Relaxed structures: P63/mmc Lu(10-10) on I-42d ZnSnAs2(101)

8 cells of Lu(10-10) on 4 of ZnSnAs2(101), with [1-21-1] along [010]; the film is strained by +4.9% and −4.5% in the plane and +0.3% along its normal. The learned potential PET-MAD placed the film on the substrate, for up to three pairs of terminations. DFT then relaxed up to 6 Å on each side of the interface, with the rest of the substrate held and the rest of the film rigid, and the same atoms of each slab alone.

The interface (As80Lu64Sn40Zn40), relaxed in r2SCAN+rVV10:
224
Lattice="11.7013 0 0 0 13.0893 0 0 0 50.4" pbc="T T F"
As 1.704 2.165 6.848
As 7.555 2.165 6.848
Zn 0.044 0.653 7.402
Zn 5.895 0.653 7.402
Zn 0.465 3.813 8.126
Zn 6.316 3.813 8.126
As 1.624 5.968 8.13
As 7.474 5.968 8.13
As 4.279 12.252 8.213
As 10.13 12.252 8.213
Sn 2.922 1.294 8.988
Sn 8.772 1.294 8.988
Sn 0.326 7.775 9.437
Sn 6.177 7.775 9.437
As 1.692 9.927 9.446
As 7.543 9.927 9.446
As 4.544 3.259 9.693
As 10.394 3.259 9.693
Sn 2.955 5.232 10.282
Sn 8.805 5.232 10.282
Sn 5.843 11.761 10.286
Sn 11.694 11.761 10.286
As 1.464 0.705 11.106
As 7.314 0.705 11.106
As 4.315 7.309 11.146
As 10.166 7.309 11.146
Zn 0.029 2.613 11.636
Zn 5.879 2.613 11.636
Zn 2.841 9.264 11.56
Zn 8.691 9.264 11.56
As 1.333 4.598 12.266
As 7.183 4.598 12.266
As 4.239 11.142 12.273
As 10.09 11.142 12.273
Zn 2.925 0.01 12.92
Zn 8.776 0.01 12.92
Zn 0 6.555 12.92
Zn 5.851 6.555 12.92
As 4.388 1.912 13.451
As 10.239 1.912 13.451
As 1.463 8.457 13.451
As 7.313 8.457 13.451
Sn 2.925 3.936 14.229
Sn 8.776 3.936 14.229
Sn 0 10.481 14.229
Sn 5.851 10.481 14.229
As 4.526 5.899 14.883
As 10.376 5.899 14.883
As 1.6 12.444 14.883
As 7.451 12.444 14.883
Sn 0 1.318 15.537
Sn 5.851 1.318 15.537
Sn 2.925 7.862 15.537
Sn 8.776 7.862 15.537
As 1.463 3.342 16.314
As 7.313 3.342 16.314
As 4.388 9.887 16.314
As 10.239 9.887 16.314
Zn 0 5.244 16.845
Zn 5.851 5.244 16.845
Zn 2.925 11.789 16.845
Zn 8.776 11.789 16.845
As 4.25 0.662 17.5
As 10.101 0.662 17.5
As 1.325 7.207 17.5
As 7.176 7.207 17.5
Zn 2.925 2.625 18.154
Zn 8.776 2.625 18.154
Zn 0 9.17 18.154
Zn 5.851 9.17 18.154
As 4.388 4.527 18.685
As 10.239 4.527 18.685
As 1.463 11.072 18.685
As 7.313 11.072 18.685
Sn 0 0.007 19.462
Sn 5.851 0.007 19.462
Sn 2.925 6.551 19.462
Sn 8.776 6.551 19.462
As 1.6 1.97 20.116
As 7.451 1.97 20.116
As 4.526 8.515 20.116
As 10.376 8.515 20.116
Sn 0 3.933 20.771
Sn 5.851 3.933 20.771
Sn 2.925 10.478 20.771
Sn 8.776 10.478 20.771
As 1.463 5.957 21.548
As 7.313 5.957 21.548
As 4.388 12.502 21.548
As 10.239 12.502 21.548
Zn 2.925 1.314 22.079
Zn 8.776 1.314 22.079
Zn 0 7.859 22.079
Zn 5.851 7.859 22.079
As 4.25 3.277 22.733
As 10.101 3.277 22.733
As 1.325 9.822 22.733
As 7.176 9.822 22.733
Zn 2.925 5.24 23.387
Zn 8.776 5.24 23.387
Zn 0 11.785 23.387
Zn 5.851 11.785 23.387
As 1.463 0.597 23.919
As 7.313 0.597 23.919
As 4.388 7.142 23.919
As 10.239 7.142 23.919
Sn 0 2.622 24.696
Sn 5.851 2.622 24.696
Sn 2.925 9.167 24.696
Sn 8.776 9.167 24.696
As 1.6 4.585 25.35
As 7.451 4.585 25.35
As 4.526 11.13 25.35
As 10.376 11.13 25.35
Sn 2.925 0.003 26.004
Sn 8.776 0.003 26.004
Sn 0 6.548 26.004
Sn 5.851 6.548 26.004
As 4.388 2.028 26.782
As 10.239 2.028 26.782
As 1.463 8.573 26.782
As 7.313 8.573 26.782
Zn 2.925 3.929 27.313
Zn 8.776 3.929 27.313
Zn 0 10.474 27.313
Zn 5.851 10.474 27.313
As 4.304 5.842 27.923
As 1.16 12.577 27.895
As 10.069 5.933 27.999
As 7.322 12.316 28.06
Zn 5.857 1.091 28.47
Zn 2.945 7.753 28.519
Zn 8.729 7.921 28.677
Zn 11.591 1.436 28.778
As 7.192 3.088 28.878
As 4.18 9.829 28.865
As 10.214 9.813 29.243
As 1.432 3.308 29.349
Sn 2.825 11.871 29.721
Sn 5.801 4.994 29.93
Sn 11.512 5.312 30.196
Sn 8.686 11.754 30.342
As 4.375 0.835 30.48
As 7.103 7.382 30.631
As 2.193 6.781 30.68
As 10.418 0.768 30.919
Zn 3.124 4.468 31.035
Sn 8.296 2.568 31.112
Sn 5.317 9.425 31.105
Sn 11.443 8.752 31.341
Sn 2.237 2.032 31.729
As 1.552 10.876 31.831
Lu 4.791 6.606 32.207
Zn 2.678 8.623 32.304
Zn 7.706 0.281 32.416
Lu 9.119 7.132 32.617
Lu 5.161 3.075 32.704
As 5.115 12.959 32.673
As 11.163 4.297 32.815
Zn 7.766 4.445 33.017
Lu 7.078 10.732 33.059
Lu 0.459 13.049 33.19
Lu 1 6.476 33.27
As 9.577 9.779 33.381
Lu 9.614 2.123 33.667
Lu 3.716 10.799 33.65
As 3.632 5.166 34.28
Lu 0.473 9.705 34.509
As 5.894 8.622 34.59
Lu 3.385 0.912 34.689
Lu 1.277 3.354 34.652
Lu 9.474 12.02 34.911
Lu 6.604 0.6 35
Lu 6.549 5.905 34.951
Lu 9.86 5.215 35.084
Lu 3.317 7.881 35.125
Lu 8.374 8.919 36.081
Lu 4.875 3.587 36.47
Lu 11.171 1.02 36.559
Lu 5.295 10.641 36.617
Lu 2.082 11.951 36.651
Lu 8.219 2.753 36.796
Lu 11.366 7.451 36.817
Lu 2.243 5.534 36.951
Lu 2.219 2.249 37.824
Lu 11.112 4.104 37.84
Lu 5.336 7.36 37.775
Lu 10.971 10.675 37.81
Lu 8.082 12.323 37.804
Lu 5.071 0.625 37.876
Lu 8.262 5.865 37.914
Lu 2.339 8.985 37.927
Lu 9.598 1.6 39.802
Lu 6.673 3.237 39.802
Lu 3.748 4.873 39.802
Lu 0.823 6.509 39.802
Lu 9.598 8.145 39.802
Lu 6.673 9.781 39.802
Lu 3.748 11.417 39.802
Lu 0.823 13.054 39.802
Lu 3.755 1.598 40.848
Lu 0.83 3.234 40.848
Lu 9.606 4.87 40.848
Lu 6.68 6.507 40.848
Lu 3.755 8.143 40.848
Lu 0.83 9.779 40.848
Lu 9.606 11.415 40.848
Lu 6.68 13.051 40.848
Lu 11.061 0.789 42.714
Lu 8.136 2.425 42.714
Lu 5.21 4.061 42.714
Lu 2.285 5.698 42.714
Lu 11.061 7.334 42.714
Lu 8.136 8.97 42.714
Lu 5.21 10.606 42.714
Lu 2.285 12.242 42.714
Lu 5.214 0.788 43.717
Lu 2.288 2.425 43.717
Lu 11.064 4.061 43.717
Lu 8.139 5.697 43.717
Lu 5.214 7.333 43.717
Lu 2.288 8.969 43.717
Lu 11.064 10.605 43.717
Lu 8.139 12.242 43.717

The strained slab of P63/mmc Lu(10-10) alone (Lu64), relaxed in r2SCAN+rVV10:
64
Lattice="11.7013 0 0 0 13.0893 0 0 0 23.04" pbc="T T F"
Lu 9.441 1.575 6.514
Lu 6.515 3.211 6.514
Lu 3.59 4.847 6.514
Lu 0.665 6.484 6.514
Lu 9.441 8.12 6.514
Lu 6.515 9.756 6.514
Lu 3.59 11.392 6.514
Lu 0.665 13.028 6.514
Lu 3.59 1.575 7.542
Lu 0.665 3.211 7.542
Lu 9.441 4.847 7.542
Lu 6.515 6.483 7.542
Lu 3.59 8.119 7.542
Lu 0.665 9.755 7.542
Lu 9.441 11.392 7.542
Lu 6.515 13.028 7.542
Lu 10.902 0.756 9.42
Lu 7.977 2.393 9.42
Lu 5.052 4.029 9.42
Lu 2.126 5.665 9.42
Lu 10.902 7.301 9.42
Lu 7.977 8.937 9.42
Lu 5.052 10.573 9.42
Lu 2.126 12.21 9.42
Lu 5.054 0.755 10.502
Lu 2.128 2.392 10.502
Lu 10.904 4.028 10.502
Lu 7.979 5.664 10.502
Lu 5.054 7.3 10.502
Lu 2.128 8.936 10.502
Lu 10.904 10.572 10.502
Lu 7.979 12.209 10.502
Lu 9.436 1.577 12.493
Lu 6.511 3.213 12.493
Lu 3.586 4.849 12.493
Lu 0.66 6.485 12.493
Lu 9.436 8.121 12.493
Lu 6.511 9.758 12.493
Lu 3.586 11.394 12.493
Lu 0.66 13.03 12.493
Lu 3.593 1.575 13.539
Lu 0.667 3.211 13.539
Lu 9.443 4.847 13.539
Lu 6.518 6.483 13.539
Lu 3.593 8.119 13.539
Lu 0.667 9.755 13.539
Lu 9.443 11.391 13.539
Lu 6.518 13.028 13.539
Lu 10.899 0.765 15.405
Lu 7.973 2.402 15.405
Lu 5.048 4.038 15.405
Lu 2.123 5.674 15.405
Lu 10.899 7.31 15.405
Lu 7.973 8.946 15.405
Lu 5.048 10.582 15.405
Lu 2.123 12.219 15.405
Lu 5.051 0.765 16.408
Lu 2.126 2.401 16.408
Lu 10.902 4.037 16.408
Lu 7.977 5.673 16.408
Lu 5.051 7.309 16.408
Lu 2.126 8.945 16.408
Lu 10.902 10.582 16.408
Lu 7.977 12.218 16.408
